Relaxed surfaces of Ho2O2Te (I4/mmm)

Miller indices refer to the conventional cell with roughly a = 3.9 Å, c = 12.3 Å. A slab's termination, or an adsorbate's site, needn't be the most stable one. Unless it was free, the lattice is the bulk crystal's, which may come from another functional.

A (100) slab (12 Ho, 12 O and 6 Te atoms), relaxed in r2SCAN+rVV10 with the first 10 atoms held:
30
Lattice="3.8764 0 0 0 12.2832 0 0 0 25.0309" pbc="T T F"
Te 0 0 11.546
O 1.938 3.071 11.546
Ho 0 4.145 11.546
Ho 0 8.138 11.546
O 1.938 9.212 11.546
Ho 1.938 1.997 13.485
O 0 3.071 13.485
Te 1.938 6.142 13.485
O 0 9.212 13.485
Ho 1.938 10.287 13.485
O 1.938 3.128 7.638
O 1.938 9.155 7.638
Te 0 0 7.844
Ho 0 3.973 7.8
Ho 0 8.31 7.8
Te 1.938 6.142 9.244
Ho 1.938 1.904 9.533
Ho 1.938 10.38 9.533
O 0 3.056 9.644
O 0 9.227 9.644
O 1.938 3.086 15.387
O 1.938 9.198 15.387
Ho 0 4.238 15.498
Ho 0 8.045 15.498
Te 0 0 15.787
Ho 1.938 2.169 17.231
Te 1.938 6.142 17.187
Ho 1.938 10.114 17.231
O 0 3.014 17.393
O 0 9.269 17.393

A (100) slab (18 Ho, 18 O and 9 Te atoms), relaxed in r2SCAN+rVV10 with the first 15 atoms held:
45
Lattice="3.8764 0 0 0 12.2832 0 0 0 30.8454" pbc="T T F"
Ho 1.938 1.997 13.485
O 0 3.071 13.485
Te 1.938 6.142 13.485
O 0 9.212 13.485
Ho 1.938 10.287 13.485
Te 0 0 15.423
O 1.938 3.071 15.423
Ho 0 4.145 15.423
Ho 0 8.138 15.423
O 1.938 9.212 15.423
Ho 1.938 1.997 17.361
O 0 3.071 17.361
Te 1.938 6.142 17.361
O 0 9.212 17.361
Ho 1.938 10.287 17.361
O 1.938 3.132 7.661
O 1.938 9.151 7.661
Te 0 0 7.792
Ho 0 3.972 7.828
Ho 0 8.311 7.828
Te 1.938 6.142 9.31
Ho 1.938 1.875 9.533
Ho 1.938 10.408 9.533
O 0 3.023 9.656
O 0 9.26 9.656
O 1.938 3.063 11.537
O 1.938 9.22 11.537
Te 0 0 11.629
Ho 0 4.089 11.566
Ho 0 8.194 11.566
Te 0 0 19.216
O 1.938 3.063 19.309
Ho 0 4.089 19.279
Ho 0 8.194 19.279
O 1.938 9.22 19.309
O 0 3.023 21.189
O 0 9.26 21.189
Ho 1.938 1.875 21.313
Ho 1.938 10.408 21.313
Te 1.938 6.142 21.536
Ho 0 3.972 23.018
Ho 0 8.311 23.018
Te 0 0 23.054
O 1.938 3.132 23.185
O 1.938 9.151 23.185
